Relaxed structures: ZnO/Mg0.3125Cd0.125Zn0.5625O on ZnO(0001)

Each layer is strained to the substrate's lattice, and an alloy is one quasirandom cell.

A superlattice of the two layers (Cd3Mg9O48Zn36), relaxed in r2SCAN:
96
Lattice="6.456 0 0 -3.228 5.5911 0 0 0 31.6597" pbc="T T T"
O 0 1.816 0.608
O 3.228 1.844 0.621
O -1.63 4.636 0.648
O 1.629 4.636 0.648
Zn 0 3.688 1.246
Zn 1.613 0.908 1.287
Zn 4.843 0.908 1.287
Zn 3.228 3.697 1.308
O 0.001 3.697 3.23
O 1.617 0.907 3.257
O 4.841 0.907 3.257
O 3.229 3.698 3.272
Zn 0.001 1.84 3.892
Zn 3.229 1.834 3.904
Zn -1.604 4.63 3.89
Zn 1.606 4.63 3.89
O 0.002 1.854 5.865
O 3.23 1.853 5.877
O -1.609 4.648 5.864
O 1.612 4.648 5.864
Zn 1.613 0.92 6.508
Zn 4.847 0.92 6.508
Zn 0.002 3.717 6.511
Zn 3.23 3.723 6.503
O 1.612 0.941 8.484
O 4.848 0.941 8.483
O 0.002 3.739 8.486
O 3.23 3.746 8.479
Zn 0.002 1.878 9.133
Zn 3.23 1.88 9.106
Zn -1.612 4.671 9.133
Zn 1.615 4.671 9.133
O 0.001 1.888 11.109
O 3.229 1.887 11.079
O -1.612 4.678 11.108
O 1.615 4.678 11.108
Zn 1.624 0.957 11.733
Zn 4.835 0.957 11.733
Zn 3.229 3.74 11.745
Zn 0.001 3.751 11.759
O 1.631 0.953 13.703
O 4.826 0.953 13.703
O 0.001 3.744 13.742
O 3.229 3.725 13.717
Zn 0.001 1.856 14.336
Zn -1.626 4.686 14.345
Zn 1.627 4.686 14.345
Zn 3.229 1.871 14.396
O 0 1.736 16.29
O -1.734 4.729 16.3
O 1.733 4.729 16.3
O 3.227 1.886 16.384
Zn 1.621 0.939 17.023
Zn 4.834 0.939 17.023
Mg 3.228 3.741 17.001
Cd 0 3.738 17.059
O 1.593 0.931 19.014
O 4.861 0.931 19.014
O 3.227 3.763 18.971
O -0.001 3.732 19.228
Zn 3.227 1.888 19.606
Mg -0.001 1.857 19.703
Mg -1.635 4.669 19.681
Mg 1.633 4.669 19.681
O 3.227 1.88 21.59
O -1.641 4.661 21.635
O 1.638 4.661 21.635
O -0.001 1.859 21.668
Zn 1.633 0.931 22.274
Zn 4.821 0.931 22.274
Zn -0.001 3.75 22.263
Zn 3.227 3.719 22.319
O 1.737 0.896 24.223
O 4.716 0.896 24.223
O -0.001 3.857 24.234
O 3.227 3.69 24.301
Zn -1.638 4.677 24.907
Zn 1.636 4.677 24.907
Cd -0.001 1.853 25.025
Mg 3.227 1.852 24.971
O -1.746 4.737 26.881
O 1.743 4.737 26.881
O 3.227 1.884 26.965
O -0.001 1.759 27.19
Mg 3.227 3.738 27.622
Zn 1.666 0.916 27.7
Zn 4.787 0.917 27.7
Cd -0.001 3.83 27.725
O 3.227 3.741 29.609
O 1.622 0.888 29.683
O 4.833 0.889 29.683
O -0.001 3.713 29.889
Mg -0.001 1.82 30.296
Zn 3.227 1.87 30.294
Mg -1.634 4.638 30.357
Mg 1.632 4.638 30.357
